Relaxed structures from a DFT study of the aqueous equilibrium [Co(C2H8N2)(H2O)4]²⁺ ⇌ [Co(C2H8N2)(OH)(H2O)3]⁺ + H⁺; ligand, in any protonation state: ethylenediamine

They can include metastable forms and fragments. Learned potentials proposed many of the starting structures.

A dissolved species (2 C, 1 Co, 16 H, 2 N and 4 O atoms, charge +2, quartet), relaxed in B3LYP-D4 in a continuum of water:
25
pbc="F F F"
Co -0.243 0.207 -0.622
N 0.432 0.86 1.301
C 1.268 -0.212 1.881
C 0.634 -1.562 1.575
N 0.429 -1.682 0.116
H -0.383 1.03 1.897
H 0.948 1.741 1.269
H 1.399 -0.091 2.969
H 2.264 -0.153 1.414
H -0.351 -1.629 2.062
H 1.262 -2.376 1.972
H 1.311 -1.925 -0.343
H -0.217 -2.446 -0.093
O -2.229 -0.303 0.061
O -0.825 -0.516 -2.557
O 1.669 0.677 -1.493
O -0.933 2.135 -1.291
H -1.594 -1.108 -2.55
H -2.325 -0.446 1.016
H 1.683 1.447 -2.084
H -0.778 2.874 -0.681
H 2.417 0.801 -0.886
H -1.871 2.193 -1.533
H -1.032 0.166 -3.216
H -2.935 0.319 -0.181

A dissolved species (2 C, 1 Co, 14 H, 2 N and 3 O atoms, charge +2, quartet), relaxed in B3LYP-D4 in a continuum of water:
22
pbc="F F F"
Co -0.242 0.822 0.037
N 0.343 -0.82 1.312
C 0.984 -1.839 0.454
C 0.176 -1.97 -0.828
N 0.031 -0.629 -1.44
H 0.97 -0.541 2.069
H -0.485 -1.219 1.764
H 2.003 -1.493 0.222
H 1.064 -2.816 0.957
H -0.833 -2.345 -0.599
H 0.655 -2.681 -1.519
H -0.726 -0.625 -2.13
H 0.881 -0.384 -1.958
O 1.397 1.882 0.752
O -1.986 1.019 1.139
O -0.712 2.411 -1.245
H 1.791 2.551 0.167
H -1.387 2.234 -1.92
H -2.748 1.447 0.713
H -2.345 0.306 1.692
H 2.139 1.436 1.192
H -0.969 3.252 -0.832

A dissolved species (2 C, 1 Co, 16 H, 2 N and 4 O atoms, charge +2, quartet), relaxed in B3LYP-D4 in a continuum of water:
25
pbc="F F F"
Co -0.354 0.297 -0.535
N 0.362 0.902 1.386
C 1.236 -0.17 1.909
C 0.617 -1.522 1.583
N 0.371 -1.604 0.127
H -0.434 1.043 2.014
H 0.863 1.793 1.36
H 1.398 -0.077 2.995
H 2.215 -0.078 1.413
H -0.353 -1.621 2.095
H 1.27 -2.335 1.938
H 1.244 -1.819 -0.364
H -0.27 -2.371 -0.086
O -2.315 -0.299 0.135
O -1 -0.334 -2.49
O 1.539 0.937 -1.359
O -1.162 2.223 -1.034
H -0.413 -0.097 -3.226
H -2.408 -0.435 1.091
H 2.326 0.523 -0.97
H -1.666 2.262 -1.863
H 1.644 0.839 -2.32
H -0.509 2.939 -1.096
H -1.158 -1.287 -2.587
H -3.043 0.292 -0.115

A dissolved species (2 C, 1 Co, 18 H, 2 N and 5 O atoms, charge +2, quartet), relaxed in B3LYP-D4 in a continuum of water:
28
pbc="F F F"
Co 0.339 -0.169 -1.074
N -1.575 -0.515 2.134
C -0.181 -0.192 2.486
C 0.282 1.13 1.882
N -0.034 1.288 0.442
H -1.902 -1.303 2.698
H -2.2 0.266 2.351
H -0.032 -0.124 3.577
H 0.45 -1.018 2.125
H 1.373 1.202 2.003
H -0.167 1.966 2.445
H -1.037 1.471 0.344
H 0.412 2.148 0.114
O 0.641 -1.582 -2.671
O -1.155 -1.427 -0.309
O 1.883 1.053 -1.94
O -1.001 0.806 -2.459
O 1.901 -1.21 -0.046
H -1.944 -1.521 -0.864
H 2.321 -0.724 0.682
H 2.336 1.677 -1.35
H -1.888 0.415 -2.503
H 0.198 -1.35 -3.503
H 1.614 1.576 -2.712
H -1.468 -1.074 0.609
H 1.639 -2.063 0.335
H 0.345 -2.485 -2.469
H -1.147 1.757 -2.327

A dissolved species (2 C, 1 Co, 18 H, 2 N and 5 O atoms, charge +2, quartet), relaxed in B3LYP-D4 in a continuum of water:
28
pbc="F F F"
Co 0.298 -0.163 -1.035
N -1.567 -0.463 2.201
C -0.166 -0.144 2.527
C 0.293 1.172 1.907
N -0.035 1.315 0.467
H -1.888 -1.246 2.775
H -2.185 0.323 2.423
H 0.001 -0.068 3.615
H 0.457 -0.973 2.161
H 1.384 1.244 2.018
H -0.152 2.014 2.464
H -1.037 1.51 0.377
H 0.419 2.165 0.124
O 0.555 -1.586 -2.628
O -1.203 -1.39 -0.241
O 1.894 0.973 -1.909
O -1.019 0.849 -2.416
O 1.831 -1.215 0.066
H -2.004 -1.469 -0.781
H 1.598 -2.127 0.302
H 2.354 1.604 -1.333
H -1.091 1.812 -2.319
H 0.132 -1.333 -3.464
H 1.669 1.47 -2.712
H -1.493 -1.029 0.683
H 2.666 -1.287 -0.424
H 0.223 -2.477 -2.431
H -1.933 0.523 -2.417

A dissolved species (2 C, 1 Co, 16 H, 2 N and 4 O atoms, charge +2, quartet), relaxed in B3LYP-D4 in a continuum of water:
25
pbc="F F F"
Co 0.293 -0.281 -0.568
N -1.394 -0.349 0.748
C -1.492 0.959 1.432
C -0.095 1.434 1.804
N 0.751 1.452 0.592
H -2.27 -0.569 0.269
H -1.252 -1.093 1.436
H -2.13 0.91 2.329
H -1.953 1.672 0.73
H 0.359 0.732 2.521
H -0.145 2.423 2.288
H 0.55 2.289 0.037
H 1.74 1.512 0.845
O -0.2 -2.062 -1.68
O 1.974 -0.092 -1.89
O 1.573 -1.426 0.745
O -0.837 0.838 -2.018
H 0.473 -2.761 -1.686
H -1.026 -2.502 -1.425
H 1.956 -0.659 -2.678
H 2.835 -0.259 -1.473
H 1.703 -2.357 0.505
H 1.318 -1.432 1.682
H -1.075 0.36 -2.829
H -1.655 1.262 -1.715

A dissolved species (2 C, 1 Co, 18 H, 2 N and 5 O atoms, charge +2, quartet), relaxed in B3LYP-D4 in a continuum of water:
28
pbc="F F F"
Co -1.055 0.085 -0.019
N 2.062 -0.619 1.368
C 2.727 0.225 0.339
C 2.002 0.234 -0.996
N 0.699 0.932 -0.955
H 1.056 -0.244 1.624
H 2.622 -0.645 2.227
H 3.746 -0.158 0.189
H 2.801 1.243 0.75
H 2.677 0.725 -1.717
H 1.84 -0.795 -1.349
H 0.836 1.869 -0.562
H 0.399 1.094 -1.919
O -0.341 0.292 1.828
O -3.002 -0.655 0.68
O -1.844 -0.187 -2.028
O -1.985 2.076 -0.027
O -0.443 -1.992 -0.181
H 1.962 -1.588 1.044
H -0.763 -0.321 2.448
H -3.011 -1.603 0.888
H -3.319 -0.217 1.486
H -2.71 -0.623 -2.058
H -1.939 0.609 -2.576
H -1.685 2.698 -0.709
H -1.846 2.539 0.815
H -0.869 -2.585 0.459
H -0.617 -2.388 -1.05

A dissolved species (2 C, 1 Co, 14 H, 2 N and 3 O atoms, charge +2, quartet), relaxed in B3LYP-D4 in a continuum of water:
22
pbc="F F F"
Co -0.305 0.27 -0.642
N -1.25 -0.29 1.145
C -0.172 -0.481 2.148
C 1.012 -1.179 1.49
N 1.438 -0.405 0.297
H -1.756 -1.17 1.005
H -1.943 0.382 1.484
H -0.522 -1.063 3.014
H 0.132 0.514 2.508
H 0.714 -2.183 1.15
H 1.835 -1.294 2.212
H 1.998 0.405 0.583
H 2.045 -0.966 -0.306
O -0.806 2.264 -0.717
O 0.903 0.715 -2.428
O -1.397 -0.833 -1.994
H -1.888 -1.604 -1.666
H -1.013 2.718 0.117
H 1.738 1.175 -2.242
H -0.974 -1.11 -2.824
H 0.462 1.261 -3.099
H -0.251 2.872 -1.234

A dissolved species with 12 outer waters (2 C, 1 Co, 40 H, 2 N and 16 O atoms, charge +2, quartet), relaxed in B3LYP-D4 in a continuum of water:
61
pbc="F F F"
Co 1.016 -0.467 0.092
N 2.105 0.113 1.853
C 2.878 -1.057 2.315
C 2.012 -2.306 2.2
N 1.507 -2.429 0.818
H 1.449 0.411 2.58
H 2.724 0.908 1.684
H 3.231 -0.938 3.352
H 3.763 -1.156 1.669
H 1.145 -2.214 2.871
H 2.585 -3.194 2.513
H 2.224 -2.838 0.214
H 0.708 -3.065 0.784
O -0.87 -0.596 1.159
O 0.185 -1.23 -1.724
O 2.933 -0.322 -1.003
O 0.553 1.556 -0.467
H -0.647 -1.766 -1.695
H -0.897 0.086 1.883
H 2.872 0.418 -1.647
H 0.554 2.186 0.298
H 2.988 -1.135 -1.556
H -0.342 1.651 -0.894
H 0.065 -0.567 -2.455
H -1.671 -0.443 0.6
O -1.488 -4.623 0.162
H -0.578 -4.931 0.031
H -1.463 -4.085 0.995
O -1.814 1.742 -1.727
H -2.279 2.591 -1.559
H -2.365 1.027 -1.33
O 0.397 3.256 1.637
H 1.208 3.669 1.97
H -0.205 4.003 1.37
O 2.461 -2.665 -2.423
H 2.622 -2.668 -3.378
H 1.557 -2.289 -2.313
O -0.128 0.666 -3.649
H 0.713 1.145 -3.493
H -0.789 1.161 -3.116
O -2.095 -2.704 -1.619
H -2.412 -3.092 -2.449
H -1.899 -3.466 -1.006
O -2.977 4.207 -1.151
H -3.035 4.798 -1.92
H -3.892 4.125 -0.834
O 2.216 1.842 -2.582
H 2.683 2.676 -2.739
H 1.649 1.983 -1.784
O -0.72 1.244 3.109
H -0.36 2.045 2.655
H -1.539 1.533 3.538
O -3.015 -0.412 -0.519
H -2.841 -1.282 -0.957
H -3.912 -0.459 -0.158
O -1.272 5.209 0.816
H -1.905 4.877 0.138
H -1.826 5.576 1.522
O -1.567 -2.989 2.328
H -0.929 -3.194 3.029
H -1.272 -2.121 1.957

A dissolved species (2 C, 1 Co, 13 H, 2 N and 3 O atoms, charge +1, quartet), relaxed in B3LYP-D4 in a continuum of water:
21
pbc="F F F"
Co 0.705 0.003 -0.583
N -1.113 0.928 -0.044
C -1.627 0.235 1.162
C -0.465 -0.088 2.094
N 0.551 -0.876 1.36
H -1.817 0.937 -0.785
H -0.921 1.911 0.172
H -2.112 -0.697 0.833
H -2.38 0.84 1.69
H -0.836 -0.619 2.985
H 0.011 0.845 2.432
H 0.25 -1.852 1.285
H 1.434 -0.892 1.874
O 0.38 -1.76 -1.656
O 0.474 0.863 -2.695
O 2.424 0.87 -0.645
H 0.53 -1.703 -2.614
H -0.361 1.322 -2.881
H 2.887 0.766 0.198
H 0.826 -2.569 -1.357
H 1.161 1.537 -2.826

A dissolved species (2 C, 1 Co, 11 H, 2 N and 2 O atoms, charge +1, quartet), relaxed in B3LYP-D4 in a continuum of water:
18
pbc="F F F"
Co 0.404 1.11 0.092
N 0.763 -0.715 1.028
C -0.127 -1.701 0.363
C -1.485 -1.061 0.092
N -1.299 0.182 -0.696
H 1.735 -1.032 0.999
H 0.519 -0.64 2.02
H 0.346 -1.994 -0.588
H -0.252 -2.609 0.973
H -1.964 -0.787 1.045
H -2.143 -1.777 -0.425
H -1.152 -0.046 -1.684
H -2.142 0.76 -0.662
O 1.724 1.217 -1.488
O 0.061 2.728 0.991
H 2.659 1.367 -1.267
H 1.514 1.858 -2.188
H 0.839 3.14 1.396

A dissolved species (2 C, 1 Co, 13 H, 2 N and 3 O atoms, charge +1, quartet), relaxed in B3LYP-D4 in a continuum of water:
21
pbc="F F F"
Co -0.975 1.102 -0.602
N 1.97 -0.774 -0.576
C 1.476 -1.352 0.705
C -0.03 -1.559 0.748
N -0.807 -0.31 0.937
H 1.71 -1.369 -1.373
H 1.583 0.233 -0.762
H 1.969 -2.324 0.843
H 1.806 -0.684 1.515
H -0.376 -2.05 -0.175
H -0.23 -2.25 1.582
H -0.472 0.164 1.783
H -1.774 -0.571 1.15
O -2.2 0.58 -1.972
O 0.886 1.586 -0.872
O -2.018 2.74 0.203
H 2.994 -0.718 -0.571
H -2.016 -0.294 -2.343
H 1.088 2.133 -1.644
H -2.949 2.572 0.424
H -1.635 3.147 0.998

A dissolved species (2 C, 1 Co, 17 H, 2 N and 5 O atoms, charge +1, quartet), relaxed in B3LYP-D4 in a continuum of water:
27
pbc="F F F"
Co 0.335 -0.032 -1.145
N -0.489 -1.386 0.303
C -0.108 -1.444 1.733
C -0.127 -0.091 2.436
N -1.375 0.651 2.192
H -1.501 -1.253 0.234
H -0.325 -2.31 -0.106
H -0.78 -2.141 2.265
H 0.909 -1.855 1.802
H 0.704 0.531 2.075
H 0.045 -0.276 3.511
H -2.193 0.089 2.446
H -1.409 1.482 2.785
O 1.71 -1.255 -1.868
O -1.216 -0.444 -2.634
O -1.002 1.437 -0.327
O 0.944 1.589 -2.527
O 2.218 0.427 0.116
H 0.233 2.216 -2.738
H -1.262 -1.379 -2.892
H -0.673 2.348 -0.321
H 1.839 -1.162 -2.823
H 2.594 1.305 -0.057
H -1.231 1.2 0.646
H 2.597 -0.161 -0.576
H 1.676 2.139 -2.204
H -2.111 -0.225 -2.326

A dissolved species with 12 outer waters (2 C, 1 Co, 37 H, 2 N and 15 O atoms, charge +1, quartet), relaxed in B3LYP-D4 in a continuum of water:
57
pbc="F F F"
Co -0.568 0.052 0.04
N -2.475 0.339 0.889
C -2.583 -0.303 2.217
C -1.23 -0.264 2.916
N -0.218 -0.847 2.021
H -3.193 -0.036 0.258
H -2.641 1.346 0.962
H -2.882 -1.35 2.058
H -3.355 0.176 2.839
H -1.294 -0.786 3.886
H -0.943 0.78 3.119
H -0.318 -1.864 1.99
H 0.727 -0.646 2.359
O -0.104 -1.815 -0.751
O -1.16 0.846 -1.849
O 0.879 1.366 0.367
H -0.064 -1.886 -1.745
H -1.508 1.774 -1.742
H 1.39 1.156 1.171
H 0.728 -2.225 -0.384
H -0.405 0.886 -2.49
O 3.851 -0.74 0.202
H 4.796 -0.874 0.038
H 3.541 -0.08 -0.472
O 0.998 0.638 -3.484
H 1.713 0.831 -2.82
H 1.151 1.228 -4.236
O -2.779 -0.918 -3.147
H -3.249 -0.511 -3.891
H -2.285 -0.181 -2.707
O -4.205 -1.609 -0.815
H -3.572 -2.26 -0.438
H -3.804 -1.374 -1.68
O -0.136 -1.909 -3.441
H -1.088 -1.683 -3.519
H 0.324 -1.054 -3.598
O 4.162 1.733 4.288
H 4.84 1.19 4.72
H 4.661 2.458 3.878
O 2.578 0.285 2.485
H 3.167 0.785 3.09
H 3.158 -0.07 1.777
O 2.688 1.092 -1.439
H 1.962 1.266 -0.731
H 3.195 1.915 -1.51
O -2.111 3.287 -1.325
H -1.993 3.957 -2.014
H -1.474 3.534 -0.6
O -0.361 3.653 0.695
H 0.276 4.373 0.58
H 0.17 2.798 0.585
O -2.231 -3.344 0.172
H -1.447 -2.853 -0.168
H -2.224 -4.187 -0.304
O 2.134 -2.861 0.256
H 2.799 -2.128 0.254
H 2.009 -3.086 1.191

A dissolved species with 12 outer waters (2 C, 1 Co, 39 H, 2 N and 16 O atoms, charge +1, quartet), relaxed in B3LYP-D4 in a continuum of water:
60
pbc="F F F"
Co 0.648 0.843 -0.084
N -0.387 2.714 0.242
C 0.588 3.722 0.705
C 1.58 3.064 1.656
N 2.199 1.904 0.984
H -1.095 2.558 0.965
H -0.883 3.048 -0.586
H 0.099 4.575 1.203
H 1.122 4.111 -0.176
H 1.052 2.695 2.548
H 2.329 3.801 1.99
H 2.922 2.22 0.333
H 2.668 1.302 1.664
O 0.013 0.02 1.853
O 1.136 1.635 -2.117
O 1.716 -0.84 -0.47
O -1.221 -0.008 -0.925
H -0.642 0.623 2.29
H -0.48 -0.827 1.711
H 1.795 1.018 -2.502
H 0.344 1.499 -2.684
H 2.247 -1.136 0.282
H -1.332 0.304 -1.859
H -1.038 -0.969 -1.011
O -1.055 0.699 -3.519
H -0.68 -0.159 -3.823
H -1.739 0.976 -4.173
O -2.043 1.574 2.698
H -2.615 0.967 2.172
H -2.328 1.469 3.634
O 0.263 -1.723 -3.851
H 1.173 -1.398 -3.632
H 0.352 -2.223 -4.676
O -2.999 1.567 -5.271
H -3.753 0.959 -5.333
H -2.691 1.666 -6.186
O 2.189 -1.165 3.038
H 2.977 -0.942 2.521
H 1.46 -0.631 2.641
O 0.926 -3.651 2.624
H 1.472 -2.839 2.729
H 1.173 -4.032 1.749
O -3.231 -0.298 1.002
H -2.806 -1.094 1.372
H -2.639 -0.082 0.247
O -1.255 -2.4 1.483
H -0.57 -2.906 1.987
H -1.035 -2.578 0.547
O 2.567 -0.624 -2.882
H 2.376 -0.791 -1.896
H 3.493 -0.86 -3.04
O 1.226 -4.71 0.063
H 2.112 -4.754 -0.327
H 0.757 -4.006 -0.448
O -0.066 -2.581 -1.131
H -0.067 -2.542 -2.11
H 0.683 -1.94 -0.861
O -2.759 1.322 5.378
H -3.714 1.405 5.529
H -2.535 0.448 5.733
